Relaxed structures: Fm-3m LiBr(100) on I-42m Cu2HgSiTe4(001)

5 cells of LiBr(100) on 2 of Cu2HgSiTe4(001), with [031] along [110]; the film is strained by +0.6% and +0.6% in the plane and −0.2% along its normal. The learned potential PET-MAD placed the film on the substrate, for up to three pairs of terminations. DFT then relaxed up to 6 Å on each side of the interface, with the rest of the substrate held and the rest of the film rigid, and the same atoms of each slab alone.

The interface (35 Br, 16 Cu, 8 Hg, 35 Li, 8 Si and 32 Te atoms), relaxed in r2SCAN+rVV10:
134
Lattice="6.1213 6.1213 0 -6.1213 6.1213 0 0 0 53.76" pbc="T T F"
Te -1.153 1.529 6.603
Te 1.196 4.625 6.604
Cu -3.062 6.167 6.575
Cu 3.059 6.167 6.575
Te -1.153 7.65 6.603
Te 1.196 10.746 6.604
Hg -3.069 9.167 8.101
Hg 3.053 9.167 8.101
Si -0.002 6.12 8.266
Si 6.12 6.12 8.266
Te -1.434 4.707 9.819
Te 4.687 4.707 9.819
Te -4.695 7.532 9.827
Te 1.426 7.532 9.827
Cu 0 3.061 11.172
Cu -3.061 6.121 11.172
Cu 3.061 6.121 11.172
Cu 0 9.182 11.172
Te -1.658 1.659 12.523
Te -4.463 4.463 12.523
Te 1.658 4.463 12.523
Te -1.659 7.78 12.523
Hg 0 0 14.121
Si -3.061 3.061 14.121
Si 3.061 3.061 14.121
Hg 0 6.121 14.121
Te 1.659 1.659 15.718
Te -1.659 4.463 15.718
Te 4.463 4.463 15.718
Te 1.658 7.78 15.718
Cu 0 3.061 17.069
Cu -3.061 6.121 17.069
Cu 3.061 6.121 17.069
Cu 0 9.182 17.069
Te -1.402 1.402 18.419
Te -4.719 4.719 18.419
Te 1.402 4.719 18.419
Te -1.402 7.523 18.419
Si 0 0 20.017
Hg -3.061 3.061 20.017
Hg 3.061 3.061 20.017
Si 0 6.121 20.017
Te 1.402 1.402 21.615
Te -1.402 4.719 21.615
Te 4.719 4.719 21.615
Te 1.402 7.523 21.615
Cu 0 3.061 22.965
Cu -3.061 6.121 22.965
Cu 3.061 6.121 22.965
Cu 0 9.182 22.965
Te -1.627 1.635 24.291
Te 1.634 4.465 24.327
Te -1.637 7.779 24.326
Te 1.63 10.607 24.29
Si 3.061 9.179 25.833
Si 3.062 3.065 25.906
Hg -6.116 6.124 25.99
Hg -0.006 6.12 26.003
Te -1.843 4.52 27.517
Te 4.255 4.625 27.548
Te 1.833 7.72 27.51
Te -4.249 7.63 27.552
Cu -0.11 2.859 27.93
Cu 0.122 9.403 27.91
Br 0.704 10.475 30.743
Br -0.591 1.925 30.775
Li -3.001 3.141 30.994
Br 3.115 3.139 31.018
Br -1.74 5.643 30.998
Li 4.287 5.56 31.033
Li -4.155 6.839 31.005
Br 1.877 6.764 31.027
Li 0.686 4.374 31.124
Li -0.551 8.032 31.112
Li -0.56 1.913 33.638
Li 3.121 3.139 33.644
Li -1.778 5.599 33.637
Li 0.688 10.494 33.643
Br -3 3.147 33.651
Br 0.658 4.337 33.714
Br 4.38 5.601 33.666
Br -4.252 6.798 33.657
Li 1.903 6.813 33.65
Br -0.536 8.069 33.709
Br -0.549 1.919 36.385
Li -2.997 3.143 36.385
Br 3.124 3.143 36.385
Li 0.676 4.367 36.385
Br -1.773 5.592 36.385
Li 4.348 5.592 36.385
Li -4.221 6.816 36.385
Br 1.9 6.816 36.385
Li -0.549 8.04 36.385
Br 0.676 10.489 36.385
Li -0.549 1.919 39.101
Br -2.997 3.143 39.101
Li 3.124 3.143 39.101
Br 0.676 4.367 39.101
Li -1.773 5.592 39.101
Br 4.348 5.592 39.101
Br -4.221 6.816 39.101
Li 1.9 6.816 39.101
Br -0.549 8.04 39.101
Li 0.676 10.489 39.101
Br -0.549 1.919 41.817
Li -2.997 3.143 41.817
Br 3.124 3.143 41.817
Li 0.676 4.367 41.817
Br -1.773 5.592 41.817
Li 4.348 5.592 41.817
Li -4.221 6.816 41.817
Br 1.9 6.816 41.817
Li -0.549 8.04 41.817
Br 0.676 10.489 41.817
Br -2.999 3.143 44.49
Br 0.674 4.368 44.49
Br 4.347 5.592 44.49
Br -4.223 6.816 44.49
Br -0.55 8.04 44.49
Li -0.539 1.932 44.574
Li 3.134 3.156 44.574
Li -1.763 5.605 44.574
Li 1.909 6.829 44.574
Li 0.685 10.502 44.574
Li -2.993 3.144 47.047
Li 0.68 4.369 47.047
Li 4.353 5.593 47.047
Li -4.217 6.817 47.047
Li -0.544 8.041 47.047
Br -0.549 1.919 47.278
Br 3.123 3.143 47.278
Br -1.774 5.591 47.278
Br 1.899 6.816 47.278
Br 0.675 10.489 47.278

The strained slab of Fm-3m LiBr(100) alone (35 Br and 35 Li atoms), relaxed in r2SCAN+rVV10:
70
Lattice="6.1213 6.1213 0 -6.1213 6.1213 0 0 0 30.24" pbc="T T F"
Br -0.547 1.921 6.947
Br 3.128 3.145 6.944
Br -1.77 5.594 6.942
Br 1.905 6.82 6.942
Br 0.678 10.492 6.946
Li -2.999 3.146 7.181
Li 0.684 4.367 7.18
Li 4.355 5.601 7.182
Li -4.215 6.816 7.184
Li -0.546 8.046 7.179
Li -0.542 1.926 9.644
Li 3.13 3.15 9.635
Li -1.767 5.596 9.634
Li 1.904 6.824 9.637
Li 0.68 10.496 9.647
Br -2.993 3.148 9.733
Br 0.68 4.373 9.732
Br 4.35 5.595 9.732
Br -4.216 6.822 9.732
Br -0.546 8.043 9.732
Br -0.547 1.925 12.406
Li -2.995 3.15 12.406
Br 3.126 3.15 12.406
Li 0.677 4.374 12.406
Br -1.771 5.598 12.406
Li 4.35 5.598 12.406
Li -4.22 6.822 12.406
Br 1.902 6.822 12.406
Li -0.547 8.047 12.406
Br 0.677 10.495 12.406
Li -0.547 1.925 15.122
Br -2.995 3.15 15.122
Li 3.126 3.15 15.122
Br 0.677 4.374 15.122
Li -1.771 5.598 15.122
Br 4.35 5.598 15.122
Br -4.22 6.822 15.122
Li 1.902 6.822 15.122
Br -0.547 8.047 15.122
Li 0.677 10.495 15.122
Br -0.547 1.925 17.838
Li -2.995 3.15 17.838
Br 3.126 3.15 17.838
Li 0.677 4.374 17.838
Br -1.771 5.598 17.838
Li 4.35 5.598 17.838
Li -4.22 6.822 17.838
Br 1.902 6.822 17.838
Li -0.547 8.047 17.838
Br 0.677 10.495 17.838
Br -2.997 3.15 20.511
Br 0.676 4.374 20.511
Br 4.349 5.598 20.511
Br -4.221 6.822 20.511
Br -0.548 8.047 20.511
Li -0.537 1.938 20.594
Li 3.136 3.163 20.594
Li -1.762 5.611 20.594
Li 1.911 6.835 20.594
Li 0.687 10.508 20.594
Li -2.991 3.151 23.068
Li 0.682 4.375 23.068
Li 4.355 5.599 23.068
Li -4.215 6.824 23.068
Li -0.542 8.048 23.068
Br -0.547 1.925 23.298
Br 3.125 3.149 23.298
Br -1.772 5.598 23.298
Br 1.901 6.822 23.298
Br 0.677 10.495 23.298
